Relaxed structures: Sc2FeAl4Ge2

In Sc2FeAl4Ge2, every Al atom was replaced by Zn, Ga or Sn. Each began in the structure of Sc2FeAl4Ge2, and the atoms and the lattice relaxed within its symmetry.

Sc2FeAl4Ge2 (I4/mmm), relaxed in PBEsol (our DFT code):
{"group": "I4/mmm", "cell": {"a": 3.99, "c": 18.875}, "sites": [["Al", "8g", 0, 0.5, 0.0686], ["Fe", "2a", 0, 0, 0], ["Ge", "4e", 0, 0, 0.3291], ["Sc", "4e", 0, 0, 0.1837]]}

Sc2FeAl4Ge2 (I4/mmm), relaxed in GAM (VASP):
{"group": "I4/mmm", "cell": {"a": 3.993, "c": 19.022}, "sites": [["Al", "8g", 0, 0.5, 0.069], ["Fe", "2a", 0, 0, 0], ["Ge", "4e", 0, 0, 0.3289], ["Sc", "4e", 0, 0, 0.1803]]}

Sc2FeAl4Ge2 (I4/mmm), relaxed in HSE06 (our DFT code):
{"group": "I4/mmm", "cell": {"a": 4.005, "c": 18.931}, "sites": [["Al", "8g", 0, 0.5, 0.0671], ["Fe", "2a", 0, 0, 0], ["Ge", "4e", 0, 0, 0.3299], ["Sc", "4e", 0, 0, 0.1828]]}

Sc2FeAl4Ge2 (I4/mmm), relaxed in HISS (our DFT code):
{"group": "I4/mmm", "cell": {"a": 3.99, "c": 18.853}, "sites": [["Al", "8g", 0, 0.5, 0.0668], ["Fe", "2a", 0, 0, 0], ["Ge", "4e", 0, 0, 0.3302], ["Sc", "4e", 0, 0, 0.1826]]}

Sc2FeZn4Ge2 (I4/mmm), spin-polarized, relaxed in PBEsol (our DFT code):
{"group": "I4/mmm", "cell": {"a": 3.872, "c": 19.701}, "sites": [["Fe", "2a", 0, 0, 0], ["Ge", "4e", 0, 0, 0.3287], ["Sc", "4e", 0, 0, 0.1883], ["Zn", "8g", 0, 0.5, 0.0757]]}

Sc2FeZn4Ge2 (I4/mmm), spin-polarized, relaxed in GAM (VASP):
{"group": "I4/mmm", "cell": {"a": 3.956, "c": 20.429}, "sites": [["Fe", "2a", 0, 0, 0], ["Ge", "4e", 0, 0, 0.3263], ["Sc", "4e", 0, 0, 0.1879], ["Zn", "8g", 0, 0.5, 0.0792]]}

Sc2FeZn4Ge2 (I4/mmm), spin-polarized, relaxed in HSE06 (our DFT code):
{"group": "I4/mmm", "cell": {"a": 3.923, "c": 20.338}, "sites": [["Fe", "2a", 0, 0, 0], ["Ge", "4e", 0, 0, 0.328], ["Sc", "4e", 0, 0, 0.1907], ["Zn", "8g", 0, 0.5, 0.0786]]}

Sc2FeZn4Ge2 (I4/mmm), spin-polarized, relaxed in HISS (our DFT code) (doubtful):
{"group": "I4/mmm", "cell": {"a": 3.901, "c": 20.464}, "sites": [["Fe", "2a", 0, 0, 0], ["Ge", "4e", 0, 0, 0.3281], ["Sc", "4e", 0, 0, 0.1919], ["Zn", "8g", 0, 0.5, 0.0806]]}

Sc2FeGa4Ge2 (I4/mmm), relaxed in PBEsol (our DFT code):
{"group": "I4/mmm", "cell": {"a": 4.006, "c": 18.72}, "sites": [["Fe", "2a", 0, 0, 0], ["Ga", "8g", 0, 0.5, 0.0694], ["Ge", "4e", 0, 0, 0.3239], ["Sc", "4e", 0, 0, 0.1784]]}

Sc2FeGa4Ge2 (I4/mmm), relaxed in GAM (VASP):
{"group": "I4/mmm", "cell": {"a": 4.055, "c": 19.051}, "sites": [["Fe", "2a", 0, 0, 0], ["Ga", "8g", 0, 0.5, 0.0696], ["Ge", "4e", 0, 0, 0.3237], ["Sc", "4e", 0, 0, 0.1762]]}

Sc2FeGa4Ge2 (I4/mmm), relaxed in HSE06 (our DFT code):
{"group": "I4/mmm", "cell": {"a": 4.027, "c": 18.914}, "sites": [["Fe", "2a", 0, 0, 0], ["Ga", "8g", 0, 0.5, 0.0683], ["Ge", "4e", 0, 0, 0.3248], ["Sc", "4e", 0, 0, 0.1786]]}

Sc2FeGa4Ge2 (I4/mmm), relaxed in HISS (our DFT code):
{"group": "I4/mmm", "cell": {"a": 4.006, "c": 18.854}, "sites": [["Fe", "2a", 0, 0, 0], ["Ga", "8g", 0, 0.5, 0.0682], ["Ge", "4e", 0, 0, 0.3255], ["Sc", "4e", 0, 0, 0.1787]]}

Sc2FeSn4Ge2 (I4/mmm), unstable to distortion according to a learned potential, relaxed in PBEsol (our DFT code):
{"group": "I4/mmm", "cell": {"a": 4.417, "c": 19.176}, "sites": [["Fe", "2a", 0, 0, 0], ["Ge", "4e", 0, 0, 0.3204], ["Sc", "4e", 0, 0, 0.1834], ["Sn", "8g", 0, 0.5, 0.0765]]}

Sc2FeSn4Ge2 (I4/mmm), unstable to distortion according to a learned potential, relaxed in GAM (VASP):
{"group": "I4/mmm", "cell": {"a": 4.433, "c": 19.786}, "sites": [["Fe", "2a", 0, 0, 0], ["Ge", "4e", 0, 0, 0.3186], ["Sc", "4e", 0, 0, 0.1814], ["Sn", "8g", 0, 0.5, 0.0755]]}

Sc2FeSn4Ge2 (I4/mmm), unstable to distortion according to a learned potential, relaxed in HSE06 (our DFT code):
{"group": "I4/mmm", "cell": {"a": 4.42, "c": 19.369}, "sites": [["Fe", "2a", 0, 0, 0], ["Ge", "4e", 0, 0, 0.3217], ["Sc", "4e", 0, 0, 0.1855], ["Sn", "8g", 0, 0.5, 0.0762]]}

Sc2FeSn4Ge2 (I4/mmm), unstable to distortion according to a learned potential, relaxed in HISS (our DFT code):
{"group": "I4/mmm", "cell": {"a": 4.387, "c": 19.402}, "sites": [["Fe", "2a", 0, 0, 0], ["Ge", "4e", 0, 0, 0.3221], ["Sc", "4e", 0, 0, 0.1865], ["Sn", "8g", 0, 0.5, 0.0763]]}

Sc2FeZn4Ge2 (I4/mmm), held on the lattice of Sc2FeAl4Ge2, spin-polarized, relaxed in r2SCAN (our DFT code):
{"group": "I4/mmm", "cell": {"a": 4.022, "c": 18.861}, "sites": [["Fe", "2a", 0, 0, 0], ["Ge", "4e", 0, 0, 0.3313], ["Sc", "4e", 0, 0, 0.1869], ["Zn", "8g", 0, 0.5, 0.0743]]}

Sc2FeZn4Ge2 (I4/mmm), held on the lattice of Sc2FeAl4Ge2, spin-polarized, relaxed in PBEsol (our DFT code):
{"group": "I4/mmm", "cell": {"a": 3.99, "c": 18.875}, "sites": [["Fe", "2a", 0, 0, 0], ["Ge", "4e", 0, 0, 0.3307], ["Sc", "4e", 0, 0, 0.1863], ["Zn", "8g", 0, 0.5, 0.0737]]}

Sc2FeZn4Ge2 (I4/mmm), held on the lattice of Sc2FeAl4Ge2, spin-polarized, relaxed in GAM (VASP):
{"group": "I4/mmm", "cell": {"a": 3.993, "c": 19.022}, "sites": [["Fe", "2a", 0, 0, 0], ["Ge", "4e", 0, 0, 0.3286], ["Sc", "4e", 0, 0, 0.186], ["Zn", "8g", 0, 0.5, 0.0761]]}

Sc2FeZn4Ge2 (I4/mmm), held on the lattice of Sc2FeAl4Ge2, spin-polarized, relaxed in HSE06 (our DFT code):
{"group": "I4/mmm", "cell": {"a": 4.004, "c": 18.933}, "sites": [["Fe", "2a", 0, 0, 0], ["Ge", "4e", 0, 0, 0.3307], ["Sc", "4e", 0, 0, 0.1884], ["Zn", "8g", 0, 0.5, 0.0753]]}

Sc2FeZn4Ge2 (I4/mmm), held on the lattice of Sc2FeAl4Ge2, spin-polarized, relaxed in HISS (our DFT code):
{"group": "I4/mmm", "cell": {"a": 3.991, "c": 18.851}, "sites": [["Fe", "2a", 0, 0, 0], ["Ge", "4e", 0, 0, 0.3312], ["Sc", "4e", 0, 0, 0.1887], ["Zn", "8g", 0, 0.5, 0.0759]]}
